Relaxed structures: TaNb5Ru6

Films of TaNb5Ru6 were cut with (001) or (010) faces. Each has the bulk's composition, and bare surfaces. Indices refer to the conventional cell of the ordered crystal (Immm). The in-plane lattice was held at the bulk's, and all atoms relaxed.

TaNb5Ru6 (Immm), relaxed in PBEsol:
{"group": "Immm", "cell": {"a": 4.299, "b": 6.873, "c": 12.572}, "sites": [["Nb", "2d", 0, 0.5, 0], ["Nb", "4i", 0, 0, 0.3576], ["Nb", "4j", 0, 0.5, 0.3161], ["Ru", "4h", 0, 0.2854, 0.5], ["Ru", "8l", 0, 0.2274, 0.1677], ["Ta", "2a", 0, 0, 0]]}

The (001) surface of TaNb5Ru6 (Immm), 12.6 Å film, relaxed in r2SCAN:
24
Lattice="6.9058 0 0 0 4.333 0 0 0 23.9122" pbc="T T F"
Nb 3.453 0 6.523
Ru 1.856 2.167 6.768
Ru 5.05 2.167 6.768
Nb 0 0 6.977
Ru 1.964 0 8.793
Ru 4.942 0 8.793
Nb 0 2.167 8.804
Ta 3.453 2.167 8.76
Nb 0 0 10.629
Ru 1.875 2.167 10.915
Ru 5.03 2.167 10.915
Nb 3.453 0 11.091
Nb 0 2.167 12.821
Ru 1.577 0 12.997
Ru 5.328 0 12.997
Nb 3.453 2.167 13.284
Nb 3.453 0 15.108
Ru 1.489 2.167 15.119
Ru 5.417 2.167 15.119
Ta 0 0 15.152
Nb 3.453 2.167 16.936
Ru 1.597 0 17.144
Ru 5.309 0 17.144
Nb 0 2.167 17.389

The (001) surface of TaNb5Ru6 (Immm), 12.6 Å film, relaxed in PBEsol:
24
Lattice="6.8728 0 0 0 4.2992 0 0 0 23.9122" pbc="T T F"
Nb 3.436 0 6.561
Ru 1.842 2.15 6.797
Ru 5.03 2.15 6.797
Nb 0 0 6.997
Ru 1.948 0 8.81
Ru 4.925 0 8.81
Nb 0 2.15 8.828
Ta 3.436 2.15 8.788
Nb 0 0 10.648
Ru 1.861 2.15 10.917
Ru 5.012 2.15 10.917
Nb 3.436 0 11.108
Nb 0 2.15 12.804
Ru 1.576 0 12.995
Ru 5.297 0 12.995
Nb 3.436 2.15 13.264
Ta 0 0 15.124
Nb 3.436 0 15.084
Ru 1.489 2.15 15.102
Ru 5.384 2.15 15.102
Nb 3.436 2.15 16.916
Ru 1.594 0 17.115
Ru 5.279 0 17.115
Nb 0 2.15 17.351

The (010) surface of TaNb5Ru6 (Immm), 10.3 Å film, relaxed in r2SCAN:
36
Lattice="12.6505 0 0 0 4.333 0 0 0 22.9978" pbc="T T F"
Ru 6.325 0 6.611
Ru 3.984 2.167 6.763
Ru 8.667 2.167 6.763
Ta 6.325 2.167 7.933
Nb 4.063 0 8.017
Nb 8.588 0 8.017
Nb 0 0 8.053
Nb 1.814 2.167 8.166
Nb 10.836 2.167 8.166
Ru 6.325 0 9.5
Ru 4.21 2.167 9.652
Ru 8.441 2.167 9.652
Ru 2.096 0 9.884
Ru 10.554 0 9.884
Ru 0 2.167 10.011
Ta 0 0 11.499
Nb 4.54 0 11.499
Nb 8.11 0 11.499
Nb 2.366 2.167 11.499
Nb 6.325 2.167 11.499
Nb 10.285 2.167 11.499
Ru 0 2.167 12.987
Ru 2.096 0 13.114
Ru 10.554 0 13.114
Ru 4.21 2.167 13.346
Ru 8.441 2.167 13.346
Ru 6.325 0 13.497
Nb 1.814 2.167 14.832
Nb 10.836 2.167 14.832
Nb 0 0 14.944
Nb 4.063 0 14.981
Nb 8.588 0 14.981
Ta 6.325 2.167 15.065
Ru 3.984 2.167 16.235
Ru 8.667 2.167 16.235
Ru 6.325 0 16.387

The (010) surface of TaNb5Ru6 (Immm), 10.3 Å film, relaxed in PBEsol:
36
Lattice="12.5713 0 0 0 4.2992 0 0 0 22.9978" pbc="T T F"
Ru 6.286 0 6.634
Ru 3.968 2.15 6.775
Ru 8.604 2.15 6.775
Nb 4.033 0 8.029
Nb 8.538 0 8.029
Ta 6.286 2.15 7.951
Nb 0 0 8.091
Nb 1.816 2.15 8.18
Nb 10.756 2.15 8.18
Ru 6.286 0 9.518
Ru 4.184 2.15 9.659
Ru 8.387 2.15 9.659
Ru 2.085 0 9.89
Ru 10.486 0 9.89
Ru 0 2.15 10.015
Ta 0 0 11.499
Nb 4.503 0 11.499
Nb 8.068 0 11.499
Nb 2.357 2.15 11.499
Nb 6.286 2.15 11.499
Nb 10.214 2.15 11.499
Ru 0 2.15 12.983
Ru 2.085 0 13.108
Ru 10.486 0 13.108
Ru 4.184 2.15 13.339
Ru 8.387 2.15 13.339
Ru 6.286 0 13.48
Nb 1.816 2.15 14.818
Nb 10.756 2.15 14.818
Nb 0 0 14.906
Nb 4.033 0 14.969
Nb 8.538 0 14.969
Ta 6.286 2.15 15.047
Ru 3.968 2.15 16.223
Ru 8.604 2.15 16.223
Ru 6.286 0 16.364
